Relaxed structures: C2/c Ta2O5(100) on P-3m1 Ba5Ta4O15(0001)

2 cells of Ta2O5(100) on 2 of Ba5Ta4O15(0001), with [001] along [11-20]; the film is strained by +4.9% and +3.5% in the plane and −2.5% along its normal. The learned potential PET-MAD placed the film on the substrate, for up to three pairs of terminations. DFT then relaxed up to 6 Å on each side of the interface, with the rest of the substrate held and the rest of the film rigid, and the same atoms of each slab alone.

The interface (20 Ba, 120 O and 40 Ta atoms), relaxed in r2SCAN+rVV10:
180
Lattice="5.779 0 0 0 10.0095 0 0 0 56" pbc="T T F"
Ba 0.001 3.341 7.602
Ba 2.891 8.345 7.602
O 1.406 0.821 7.914
O 4.361 0.809 7.918
O 2.891 3.374 7.92
O 1.471 5.813 7.918
O 4.295 5.826 7.914
O 0.001 8.378 7.92
Ta 5.777 0.002 8.764
Ta 2.888 5.006 8.764
Ba 2.888 1.669 9.931
Ba 5.777 6.674 9.931
O 5.778 1.703 10.234
O 1.416 4.152 10.234
O 4.365 4.154 10.232
O 2.888 6.708 10.234
O 1.476 9.159 10.232
O 4.305 9.156 10.234
Ta 0 3.337 11.278
Ta 2.889 8.342 11.278
Ba 0 0 12.502
O 2.889 0 12.502
O 1.445 2.502 12.502
O 4.334 2.502 12.502
O 0 5.005 12.502
Ba 2.889 5.005 12.502
O 1.445 7.507 12.502
O 4.334 7.507 12.502
Ta 2.889 1.668 13.726
Ta 0 6.673 13.726
O 1.459 0.842 14.755
O 4.32 0.842 14.755
O 2.889 3.32 14.755
O 1.431 5.847 14.755
O 4.348 5.847 14.755
O 0 8.325 14.755
Ba 0 3.337 15
Ba 2.889 8.341 15
Ta 0 0 16.203
Ta 2.889 5.005 16.203
O 0 1.644 17.06
O 1.466 4.183 17.06
O 4.313 4.183 17.06
O 2.889 6.649 17.06
O 1.424 9.187 17.06
O 4.355 9.187 17.06
Ba 2.889 1.668 17.589
Ba 0 6.673 17.589
Ba 0 3.337 19.198
Ba 2.889 8.341 19.198
O 1.424 0.822 19.727
O 4.355 0.822 19.727
O 2.889 3.361 19.727
O 1.466 5.827 19.727
O 4.313 5.827 19.727
O 0 8.365 19.727
Ta 0 0 20.583
Ta 2.889 5.005 20.583
Ba 2.889 1.668 21.787
Ba 0 6.673 21.787
O 0 1.685 22.032
O 1.431 4.162 22.032
O 4.348 4.162 22.032
O 2.889 6.689 22.032
O 1.459 9.167 22.032
O 4.32 9.167 22.032
Ta 0 3.337 23.061
Ta 2.889 8.341 23.061
Ba 0 0 24.285
O 2.889 0 24.285
O 1.445 2.502 24.285
O 4.334 2.502 24.285
O 0 5.005 24.285
Ba 2.889 5.005 24.285
O 1.445 7.507 24.285
O 4.334 7.507 24.285
Ta 2.892 1.661 25.514
Ta 0.008 6.663 25.513
O 1.509 5.861 26.439
O 1.455 0.848 26.528
O 4.332 0.905 26.549
O 0.005 8.313 26.501
O 2.878 3.298 26.643
O 4.458 5.776 26.633
Ba 5.719 3.305 26.763
Ba 2.908 8.313 26.765
Ta 0.093 0.029 28.007
Ta 2.662 4.971 28.059
O 1.019 4.518 28.651
O 2.882 6.633 28.738
O 4.396 9.204 28.736
O 1.413 9.061 28.757
O 0.205 1.572 29.061
Ba 5.584 6.817 29.125
Ba 3.068 1.452 29.358
O 3.618 4.083 29.501
O 4.75 0.396 31.281
O 1.842 5.449 31.303
O 1.97 0.217 31.383
O 4.875 5.545 31.43
O 1.942 2.822 31.51
Ta 3.472 4.276 31.552
Ta 0.494 1.582 31.77
O 4.833 2.901 31.769
O 5.06 7.956 32
Ta 3.485 9.181 32.074
Ta 0.66 6.569 32.25
O 2.136 7.793 32.291
O 0.481 1.186 33.622
O 3.291 4.583 33.571
O 3.476 9.817 33.816
O 0.565 5.834 33.934
O 4.42 2.674 35.105
O 1.521 3.114 35.121
O 4.418 7.643 35.097
O 1.518 8.139 35.105
Ta 0.132 1.695 35.45
Ta 3.024 4.132 35.361
Ta 2.993 9.113 35.532
Ta 0.095 6.671 35.588
O 4.972 0.08 36.224
O 2.05 0.692 36.214
O 4.91 5.085 36.23
O 2.085 5.725 36.228
O 0.325 2.581 37.347
O 3.226 3.217 37.341
O 0.325 7.585 37.347
O 3.226 8.222 37.341
Ta 2.281 1.612 38.083
Ta 5.161 4.169 38.086
Ta 2.281 6.617 38.083
Ta 5.161 9.174 38.086
O 0.873 0.149 38.468
O 3.766 0.647 38.476
O 0.873 5.154 38.468
O 3.766 5.652 38.476
O 1.839 2.309 39.812
O 4.686 3.489 39.809
O 1.839 7.314 39.812
O 4.686 8.493 39.809
O 2.749 0.144 41.143
O 2.749 5.148 41.143
O 5.641 0.648 41.153
O 5.641 5.653 41.153
Ta 1.357 1.627 41.532
Ta 4.236 4.187 41.535
Ta 1.357 6.632 41.532
Ta 4.236 9.192 41.535
O 3.293 2.584 42.279
O 0.418 3.22 42.274
O 3.293 7.589 42.279
O 0.418 8.224 42.274
O 4.441 0.078 43.39
O 1.563 0.715 43.384
O 4.441 5.083 43.39
O 1.563 5.719 43.384
Ta 3.519 1.686 44.123
Ta 0.632 4.115 44.12
Ta 3.519 6.691 44.123
Ta 0.632 9.119 44.12
O 5 2.666 44.51
O 2.11 3.138 44.518
O 5 7.671 44.51
O 2.11 8.143 44.518
O 3.129 1.059 45.88
O 0.237 4.749 45.876
O 3.129 6.064 45.88
O 0.237 9.754 45.876
Ta 3.11 1.564 47.692
O 1.609 2.895 47.743
O 4.5 2.926 47.742
Ta 0.22 4.245 47.689
Ta 3.11 6.569 47.692
O 1.609 7.9 47.743
O 4.5 7.93 47.742
Ta 0.22 9.25 47.689
O 1.63 0.407 48.34
O 4.52 0.41 48.344
O 1.63 5.412 48.34
O 4.52 5.415 48.344

The strained slab of C2/c Ta2O5(100) alone (60 O and 24 Ta atoms), relaxed in r2SCAN+rVV10:
84
Lattice="5.779 0 0 0 10.0095 0 0 0 30.24" pbc="T T F"
O 1.924 0.372 6.589
O 4.814 0.414 6.589
O 1.924 5.377 6.588
O 4.814 5.419 6.589
Ta 0.537 1.55 7.235
O 1.946 2.89 7.217
O 4.836 2.901 7.217
Ta 3.427 4.235 7.235
Ta 0.537 6.555 7.235
O 1.947 7.894 7.218
O 4.837 7.906 7.217
Ta 3.427 9.24 7.235
O 0.496 1.041 9.048
O 3.386 4.745 9.046
O 0.496 6.046 9.048
O 3.387 9.75 9.046
O 4.422 2.661 10.422
O 1.532 3.124 10.428
O 4.422 7.666 10.422
O 1.532 8.129 10.428
Ta 0.123 1.675 10.803
Ta 3.015 4.111 10.801
Ta 0.123 6.679 10.803
Ta 3.015 9.115 10.801
O 4.954 0.079 11.54
O 2.069 0.704 11.537
O 4.954 5.084 11.54
O 2.069 5.709 11.537
O 0.33 2.577 12.659
O 3.231 3.213 12.654
O 0.33 7.582 12.659
O 3.231 8.218 12.654
Ta 2.286 1.608 13.395
Ta 5.166 4.166 13.398
Ta 2.286 6.613 13.395
Ta 5.166 9.171 13.398
O 0.879 0.146 13.781
O 3.771 0.644 13.789
O 0.879 5.151 13.781
O 3.771 5.649 13.789
O 1.845 2.305 15.125
O 4.691 3.485 15.122
O 1.845 7.31 15.125
O 4.691 8.49 15.122
O 2.754 0.14 16.455
O 5.646 0.644 16.465
O 2.754 5.145 16.455
O 5.646 5.649 16.465
Ta 1.363 1.624 16.845
Ta 4.241 4.184 16.848
Ta 1.363 6.628 16.845
Ta 4.241 9.189 16.848
O 3.299 2.581 17.592
O 0.424 3.216 17.587
O 3.299 7.585 17.592
O 0.424 8.221 17.587
O 4.447 0.075 18.702
O 1.569 0.711 18.696
O 4.447 5.079 18.702
O 1.569 5.716 18.696
Ta 3.525 1.683 19.436
Ta 0.638 4.111 19.433
Ta 3.525 6.687 19.436
Ta 0.638 9.116 19.433
O 5.005 2.663 19.822
O 2.115 3.135 19.831
O 5.005 7.668 19.822
O 2.115 8.14 19.831
O 3.135 1.056 21.193
O 0.243 4.746 21.188
O 3.135 6.06 21.193
O 0.243 9.751 21.188
Ta 3.116 1.561 23.005
Ta 0.225 4.242 23.001
Ta 3.116 6.565 23.005
Ta 0.225 9.246 23.001
O 1.614 2.892 23.055
O 4.506 2.922 23.055
O 1.614 7.896 23.055
O 4.506 7.927 23.055
O 1.635 0.404 23.653
O 4.526 0.406 23.657
O 1.635 5.408 23.653
O 4.526 5.411 23.657
